Relaxed structures from a DFT study of interstitial Cu at the 30° Shockley partial in Si (Fd-3m)

They can include metastable forms and reference structures, such as a clean host or a free molecule. Learned potentials proposed many of the starting structures, and made any amorphous part.

The defect in the dipole's cell (CuSi576, charge +1), relaxed in r2SCAN:
577
Lattice="20.5541 -18.8822 0.9265 19.5229 18.8822 -0.7957 0 0 15.3992" pbc="T T T"
Si 11.995 9.027 -0.318
Si 27.568 9.825 -0.266
Si 16.5 5.888 -0.151
Si 25.383 6.671 -0.178
Si 25.364 9.02 -0.185
Si 14.235 9.808 -0.202
Si 14.263 12.175 -0.18
Si 16.549 3.532 -0.086
Si 23.222 3.535 -0.078
Si 23.172 5.887 -0.128
Si 18.725 6.667 -0.124
Si 18.708 9.024 -0.138
Si 20.932 9.806 -0.135
Si 20.941 12.163 -0.105
Si 23.16 12.948 -0.132
Si 16.504 12.952 -0.115
Si 23.195 15.305 -0.065
Si 21.016 2.743 -0.049
Si 16.564 15.311 -0.041
Si 18.805 16.106 -0.016
Si 12.378 -0.412 0.139
Si 18.909 -0.398 0.08
Si 14.55 0.389 0.067
Si 21.112 0.389 0.055
Si 25.748 -2.73 0.237
Si 12.421 -2.779 0.265
Si 28.087 -6.661 0.401
Si 10.289 -6.035 0.435
Si 10.283 -3.727 0.436
Si 30.352 -3.461 0.424
Si 30.326 -5.85 0.506
Si 8.049 -6.726 0.555
Si 5.878 -2.774 0.671
Si 32.612 -2.714 0.833
Si 5.952 -0.393 0.849
Si 3.788 0.409 0.941
Si 39.554 -0.408 1.067
Si 37.364 0.398 1.119
Si 4.065 2.764 1.163
Si 6.333 3.529 1.243
Si 32.83 -0.373 1.275
Si 6.377 5.894 1.319
Si 33.119 3.611 1.431
Si 33.135 5.949 1.478
Si 8.626 6.645 1.518
Si 30.908 2.882 1.645
Si 28.702 6.719 1.606
Si 28.689 9.057 1.63
Si 10.877 9.836 1.58
Si 9.185 -0.625 1.716
Si 10.949 2.693 1.68
Si 13.136 5.879 1.68
Si 26.507 5.9 1.737
Si 15.359 9.029 1.737
Si 24.254 9.799 1.749
Si 24.344 2.754 1.848
Si 13.172 3.516 1.761
Si 26.546 3.544 1.781
Si 19.842 5.882 1.81
Si 15.367 6.667 1.758
Si 22.059 6.665 1.799
Si 22.039 9.018 1.787
Si 17.591 9.809 1.783
Si 24.255 12.148 1.775
Si 17.61 12.168 1.813
Si 19.839 12.953 1.829
Si 28.837 -0.355 1.9
Si 24.465 0.402 1.916
Si 17.677 2.744 1.862
Si 19.894 3.528 1.866
Si 19.889 15.31 1.901
Si 22.114 16.106 1.883
Si 15.594 -0.4 2.041
Si 22.263 -0.396 1.973
Si 11.245 0.367 2.036
Si 17.798 0.392 2.002
Si 17.967 -16.115 2.095
Si 20.192 -15.319 2.078
Si 20.241 -12.962 2.15
Si 20.166 -3.538 2.111
Si 15.723 -2.754 2.127
Si 22.381 -2.749 2.106
Si 15.824 -12.157 2.203
Si 22.471 -12.179 2.167
Si 15.822 -9.808 2.229
Si 22.486 -9.819 2.196
Si 18.038 -9.027 2.192
Si 24.72 -9.042 2.243
Si 18.013 -6.675 2.179
Si 24.708 -6.678 2.219
Si 13.57 -5.906 2.242
Si 20.23 -5.892 2.168
Si 13.525 -3.553 2.192
Si 26.883 -3.53 2.204
Si 30.9 0.619 2.244
Si 11.389 -9.065 2.348
Si 26.943 -5.896 2.306
Si 9.17 -2.885 2.327
Si 29.139 -2.696 2.265
Si 29.203 -9.854 2.401
Si 11.375 -6.727 2.371
Si 31.457 -6.663 2.465
Si 6.943 -5.957 2.499
Si 6.962 -3.618 2.546
Si 33.705 -5.907 2.663
Si 33.753 -3.543 2.739
Si 7.256 0.365 2.697
Si 36.02 -2.773 2.818
Si 2.718 -0.407 2.859
Si 0.527 0.399 2.912
Si 36.294 -0.418 3.038
Si 34.13 0.386 3.127
Si 7.477 2.706 3.151
Si 34.202 2.767 3.306
Si 32.031 6.718 3.423
Si 9.747 3.432 3.536
Si 29.803 3.725 3.541
Si 9.753 5.824 3.477
Si 29.789 6.033 3.543
Si 11.995 9.028 3.533
Si 11.988 6.647 3.578
Si 27.583 9.81 3.584
Si 14.316 2.736 3.727
Si 27.656 2.805 3.721
Si 16.494 5.884 3.699
Si 23.181 5.886 3.721
Si 18.72 6.666 3.726
Si 25.392 6.675 3.67
Si 18.707 9.023 3.71
Si 25.369 9.025 3.664
Si 14.233 9.812 3.65
Si 20.931 9.808 3.715
Si 14.257 12.181 3.676
Si 20.947 12.165 3.742
Si 16.499 12.954 3.741
Si 23.169 12.951 3.716
Si 27.69 0.431 3.801
Si 21.022 2.745 3.799
Si 16.541 3.526 3.766
Si 23.23 3.532 3.773
Si 16.551 15.313 3.819
Si 23.216 15.308 3.779
Si 18.791 16.106 3.84
Si 18.95 -0.395 3.918
Si 25.502 -0.383 3.896
Si 14.436 0.386 3.948
Si 21.153 0.392 3.896
Si 21.277 -16.116 3.996
Si 16.887 -15.314 4.043
Si 23.519 -15.322 4.021
Si 19.05 -2.749 4.027
Si 12.224 -0.429 4.046
Si 16.918 -12.958 4.11
Si 23.576 -12.963 4.095
Si 19.138 -12.174 4.084
Si 19.143 -9.818 4.114
Si 21.367 -9.039 4.118
Si 21.34 -6.683 4.104
Si 16.902 -5.893 4.105
Si 23.57 -5.918 4.133
Si 23.454 -3.568 4.072
Si 16.844 -3.54 4.052
Si 12.414 -2.775 4.123
Si 25.658 -2.759 4.087
Si 25.818 -12.189 4.161
Si 12.509 -9.832 4.244
Si 25.843 -9.822 4.183
Si 14.714 -9.029 4.164
Si 14.692 -6.68 4.155
Si 28.085 -9.048 4.299
Si 28.097 -6.668 4.25
Si 10.245 -5.915 4.292
Si 10.224 -3.554 4.3
Si 30.367 -3.46 4.305
Cu 27.916 -2.021 4.292
Si 8.046 -6.726 4.407
Si 30.332 -5.85 4.35
Si 5.919 -2.792 4.513
Si 6.132 -0.43 4.636
Si 32.648 -2.724 4.66
Si 3.925 0.391 4.744
Si 30.943 0.617 4.695
Si 32.993 -0.397 5.027
Si 39.494 -0.408 4.957
Si 37.302 0.397 5.022
Si 4.084 2.755 5.002
Si 6.347 3.519 5.076
Si 6.386 5.887 5.16
Si 33.137 3.611 5.253
Si 33.14 5.95 5.324
Si 30.934 2.865 5.373
Si 8.631 6.644 5.363
Si 10.876 9.839 5.43
Si 10.921 2.68 5.545
Si 13.127 5.868 5.533
Si 28.698 6.723 5.507
Si 28.688 9.06 5.505
Si 13.157 3.5 5.616
Si 26.535 3.553 5.648
Si 26.5 5.905 5.594
Si 15.361 6.66 5.608
Si 22.06 6.665 5.645
Si 15.357 9.023 5.585
Si 22.038 9.017 5.635
Si 17.59 9.804 5.632
Si 24.253 9.797 5.599
Si 24.25 12.146 5.629
Si 29.027 -0.353 5.722
Si 17.682 2.746 5.708
Si 24.339 2.75 5.707
Si 19.897 3.529 5.714
Si 19.844 5.883 5.657
Si 17.614 12.163 5.66
Si 19.843 12.951 5.676
Si 19.897 15.309 5.744
Si 22.125 16.107 5.723
Si 15.629 -0.401 5.846
Si 17.824 0.393 5.824
Si 24.436 0.396 5.832
Si 20.184 -15.319 5.935
Si 22.24 -0.398 5.852
Si 17.956 -16.116 5.955
Si 20.236 -12.961 6.003
Si 15.827 -12.156 6.049
Si 22.466 -12.175 6.02
Si 22.486 -9.816 6.048
Si 18.038 -9.027 6.044
Si 18.01 -6.675 6.034
Si 20.227 -5.894 6.024
Si 13.532 -3.557 6.04
Si 20.16 -3.54 5.968
Si 15.728 -2.755 5.97
Si 22.372 -2.75 5.988
Si 11.088 0.348 5.987
Si 15.822 -9.807 6.079
Si 24.721 -9.038 6.096
Si 24.713 -6.675 6.076
Si 13.575 -5.909 6.085
Si 26.954 -5.896 6.143
Si 26.925 -3.529 6.092
Si 11.389 -9.068 6.173
Si 11.379 -6.731 6.172
Si 29.218 -2.724 6.215
Si 29.203 -9.855 6.252
Si 31.452 -6.659 6.32
Si 9.143 -2.874 6.305
Si 6.937 -5.96 6.354
Si 6.943 -3.622 6.425
Si 33.697 -5.9 6.521
Si 33.738 -3.532 6.608
Si 36 -2.764 6.678
Si 2.779 -0.406 6.656
Si 0.587 0.398 6.721
Si 7.09 0.394 6.65
Si 36.156 -0.4 6.933
Si 9.141 -0.622 6.961
Si 33.949 0.424 7.044
Si 7.448 2.723 7.021
Si 34.162 2.785 7.166
Si 9.746 5.829 7.331
Si 32.032 6.716 7.271
Si 9.732 3.441 7.392
Si 29.853 3.545 7.379
Si 29.833 5.907 7.385
Si 11.984 6.648 7.428
Si 11.995 9.028 7.382
Si 27.568 9.825 7.434
Si 16.499 5.888 7.548
Si 25.382 6.673 7.524
Si 25.363 9.021 7.514
Si 14.234 9.808 7.497
Si 14.263 12.175 7.521
Si 27.833 0.418 7.637
Si 14.329 2.736 7.574
Si 27.663 2.766 7.556
Si 16.549 3.532 7.614
Si 23.222 3.532 7.627
Si 23.172 5.885 7.572
Si 18.725 6.668 7.576
Si 18.708 9.024 7.561
Si 20.931 9.807 7.565
Si 20.941 12.163 7.594
Si 23.16 12.949 7.568
Si 16.504 12.952 7.585
Si 23.194 15.305 7.634
Si 25.624 -0.392 7.728
Si 21.015 2.742 7.652
Si 16.563 15.311 7.66
Si 18.805 16.106 7.683
Si 21.29 -16.116 7.839
Si 12.378 -0.412 7.839
Si 18.91 -0.398 7.78
Si 14.549 0.389 7.766
Si 21.114 0.389 7.76
Si 16.865 -15.317 7.899
Si 23.531 -15.325 7.861
Si 23.581 -12.965 7.939
Si 19.133 -12.175 7.936
Si 16.835 -3.539 7.905
Si 23.529 -3.54 7.916
Si 19.041 -2.751 7.882
Si 16.91 -12.959 7.963
Si 25.824 -12.196 8.005
Si 19.145 -9.817 7.964
Si 25.845 -9.827 8.032
Si 14.708 -9.034 8.015
Si 21.37 -9.034 7.969
Si 14.681 -6.684 8.008
Si 21.352 -6.677 7.953
Si 16.891 -5.893 7.957
Si 23.579 -5.897 7.983
Si 12.421 -2.779 7.965
Si 25.752 -2.736 7.96
Si 12.494 -9.819 8.094
Si 28.084 -9.046 8.149
Si 28.089 -6.665 8.108
Si 10.289 -6.035 8.134
Si 10.283 -3.727 8.135
Si 30.33 -5.86 8.215
Si 30.368 -3.475 8.219
Si 8.049 -6.726 8.255
Si 5.878 -2.774 8.37
Si 32.626 -2.714 8.543
Si 5.952 -0.393 8.548
Si 3.788 0.409 8.64
Si 39.553 -0.408 8.766
Si 37.363 0.398 8.819
Si 4.064 2.763 8.862
Si 6.333 3.528 8.943
Si 32.826 -0.371 8.983
Si 6.377 5.893 9.019
Si 33.118 3.611 9.133
Si 33.135 5.949 9.179
Si 8.626 6.646 9.218
Si 28.702 6.718 9.307
Si 28.689 9.056 9.33
Si 10.878 9.832 9.283
Si 9.185 -0.625 9.416
Si 10.949 2.694 9.379
Si 30.91 2.877 9.35
Si 13.136 5.879 9.38
Si 26.507 5.897 9.434
Si 15.359 9.029 9.436
Si 24.254 9.8 9.449
Si 24.348 2.748 9.55
Si 13.172 3.516 9.461
Si 26.547 3.543 9.487
Si 19.842 5.882 9.509
Si 15.367 6.667 9.458
Si 22.059 6.665 9.498
Si 22.038 9.018 9.486
Si 17.591 9.809 9.483
Si 24.255 12.149 9.474
Si 17.609 12.168 9.513
Si 19.839 12.953 9.529
Si 28.835 -0.376 9.638
Si 24.471 0.395 9.639
Si 17.677 2.744 9.561
Si 19.894 3.527 9.566
Si 19.889 15.31 9.601
Si 22.114 16.106 9.583
Si 15.594 -0.4 9.74
Si 22.268 -0.401 9.675
Si 11.245 0.367 9.736
Si 17.799 0.392 9.702
Si 17.966 -16.116 9.795
Si 20.192 -15.32 9.778
Si 20.24 -12.963 9.85
Si 20.176 -3.537 9.812
Si 15.722 -2.754 9.828
Si 22.393 -2.752 9.819
Si 15.824 -12.157 9.903
Si 22.47 -12.18 9.867
Si 15.822 -9.808 9.929
Si 22.486 -9.821 9.897
Si 18.038 -9.027 9.892
Si 24.718 -9.043 9.944
Si 18.014 -6.674 9.879
Si 24.707 -6.681 9.924
Si 13.57 -5.906 9.942
Si 20.231 -5.891 9.87
Si 13.525 -3.553 9.892
Si 26.901 -3.53 9.922
Si 11.388 -9.065 10.047
Si 26.938 -5.893 10.003
Si 9.169 -2.885 10.027
Si 29.121 -2.7 10.023
Si 30.895 0.617 9.958
Si 29.202 -9.854 10.104
Si 11.375 -6.727 10.07
Si 31.459 -6.67 10.174
Si 6.943 -5.956 10.199
Si 6.961 -3.618 10.245
Si 33.706 -5.909 10.364
Si 33.76 -3.545 10.449
Si 7.256 0.365 10.397
Si 36.024 -2.773 10.521
Si 2.717 -0.407 10.559
Si 0.527 0.399 10.611
Si 36.294 -0.418 10.738
Si 34.131 0.385 10.83
Si 7.477 2.705 10.85
Si 34.203 2.766 11.007
Si 32.03 6.718 11.123
Si 9.747 3.432 11.236
Si 29.793 3.72 11.24
Si 9.753 5.824 11.177
Si 29.789 6.028 11.242
Si 11.996 9.025 11.235
Si 11.989 6.645 11.279
Si 27.583 9.81 11.283
Si 14.316 2.736 11.427
Si 27.656 2.772 11.411
Si 16.494 5.884 11.399
Si 23.182 5.885 11.42
Si 18.72 6.665 11.426
Si 25.393 6.676 11.367
Si 18.707 9.023 11.41
Si 25.369 9.025 11.362
Si 14.233 9.811 11.351
Si 20.931 9.807 11.414
Si 14.258 12.18 11.377
Si 20.947 12.164 11.442
Si 16.499 12.953 11.442
Si 23.169 12.95 11.416
Si 27.694 0.405 11.53
Si 21.024 2.743 11.499
Si 16.542 3.526 11.466
Si 23.231 3.532 11.472
Si 16.554 15.312 11.521
Si 23.216 15.308 11.479
Si 18.792 16.106 11.541
Si 18.952 -0.396 11.617
Si 25.523 -0.398 11.607
Si 14.437 0.386 11.647
Si 21.156 0.39 11.596
Si 21.277 -16.116 11.695
Si 16.886 -15.313 11.744
Si 23.519 -15.322 11.721
Si 19.054 -2.75 11.726
Si 12.225 -0.429 11.746
Si 16.919 -12.957 11.81
Si 23.576 -12.963 11.795
Si 19.138 -12.172 11.784
Si 19.145 -9.816 11.813
Si 21.369 -9.035 11.818
Si 21.348 -6.679 11.803
Si 16.902 -5.892 11.805
Si 23.573 -5.899 11.832
Si 16.847 -3.54 11.751
Si 23.522 -3.544 11.766
Si 12.414 -2.775 11.822
Si 25.74 -2.745 11.805
Si 25.818 -12.189 11.861
Si 12.51 -9.833 11.943
Si 25.843 -9.822 11.883
Si 14.714 -9.029 11.863
Si 14.692 -6.68 11.855
Si 28.083 -9.042 12
Si 28.093 -6.662 11.953
Si 10.245 -5.915 11.992
Si 10.224 -3.554 11.999
Si 30.352 -3.456 11.999
Si 8.046 -6.726 12.106
Si 30.332 -5.844 12.052
Si 5.919 -2.792 12.212
Si 6.132 -0.43 12.335
Si 32.635 -2.732 12.362
Si 3.925 0.391 12.444
Si 30.94 0.614 12.412
Si 32.99 -0.402 12.726
Si 39.495 -0.408 12.657
Si 37.304 0.397 12.722
Si 4.084 2.755 12.701
Si 6.346 3.518 12.776
Si 6.385 5.887 12.859
Si 33.136 3.615 12.952
Si 33.142 5.952 13.023
Si 30.936 2.866 13.068
Si 8.631 6.645 13.063
Si 10.876 9.838 13.13
Si 10.921 2.679 13.244
Si 13.127 5.867 13.234
Si 28.698 6.724 13.204
Si 28.689 9.06 13.204
Si 13.157 3.5 13.315
Si 26.539 3.553 13.331
Si 26.5 5.904 13.29
Si 15.361 6.659 13.308
Si 22.061 6.665 13.343
Si 15.358 9.022 13.285
Si 22.038 9.017 13.334
Si 17.591 9.804 13.332
Si 24.254 9.796 13.298
Si 24.251 12.145 13.329
Si 28.991 -0.356 13.377
Si 17.682 2.746 13.407
Si 24.342 2.751 13.405
Si 19.898 3.529 13.412
Si 19.844 5.883 13.356
Si 17.614 12.163 13.36
Si 19.843 12.951 13.376
Si 19.898 15.308 13.444
Si 22.125 16.107 13.424
Si 15.629 -0.401 13.545
Si 17.825 0.393 13.522
Si 24.436 0.397 13.521
Si 20.185 -15.318 13.635
Si 22.242 -0.401 13.552
Si 17.957 -16.116 13.654
Si 20.236 -12.961 13.703
Si 15.828 -12.154 13.749
Si 22.466 -12.175 13.72
Si 22.486 -9.815 13.747
Si 18.039 -9.026 13.743
Si 18.012 -6.674 13.733
Si 20.229 -5.892 13.721
Si 13.532 -3.557 13.74
Si 20.171 -3.538 13.664
Si 15.729 -2.755 13.668
Si 22.386 -2.753 13.669
Si 11.088 0.348 13.686
Si 15.823 -9.806 13.779
Si 24.72 -9.036 13.795
Si 24.714 -6.673 13.77
Si 13.576 -5.909 13.784
Si 26.947 -5.88 13.846
Si 26.917 -3.513 13.761
Si 29.151 -2.687 13.836
Si 11.389 -9.067 13.872
Si 11.379 -6.731 13.871
Si 29.202 -9.854 13.951
Si 31.451 -6.661 14.016
Si 9.143 -2.874 14.005
Si 6.937 -5.96 14.053
Si 6.943 -3.623 14.124
Si 33.695 -5.901 14.221
Si 33.736 -3.533 14.303
Si 35.999 -2.765 14.379
Si 2.78 -0.406 14.356
Si 0.587 0.398 14.421
Si 7.091 0.393 14.35
Si 36.158 -0.401 14.633
Si 9.141 -0.622 14.66
Si 33.952 0.424 14.737
Si 7.448 2.723 14.72
Si 34.162 2.785 14.863
Si 9.746 5.829 15.03
Si 32.033 6.719 14.97
Si 9.732 3.441 15.092
Si 29.853 3.55 15.072
Si 29.833 5.91 15.083
Si 11.984 6.648 15.128
Si 27.662 2.777 15.247
Si 27.84 0.434 15.299
Si 14.33 2.736 15.273
Si 25.631 -0.384 15.416
Si 21.291 -16.116 15.538
Si 16.865 -15.316 15.598
Si 23.531 -15.324 15.561
Si 23.582 -12.965 15.638
Si 19.133 -12.174 15.636
Si 16.836 -3.538 15.603
Si 23.527 -3.537 15.61
Si 19.043 -2.75 15.575
Si 16.91 -12.959 15.662
Si 25.824 -12.195 15.705
Si 19.146 -9.817 15.663
Si 25.845 -9.826 15.729
Si 14.708 -9.033 15.714
Si 21.37 -9.033 15.668
Si 14.681 -6.683 15.708
Si 21.353 -6.676 15.652
Si 16.892 -5.892 15.656
Si 23.58 -5.894 15.678
Si 12.494 -9.818 15.793
Si 28.083 -9.043 15.848
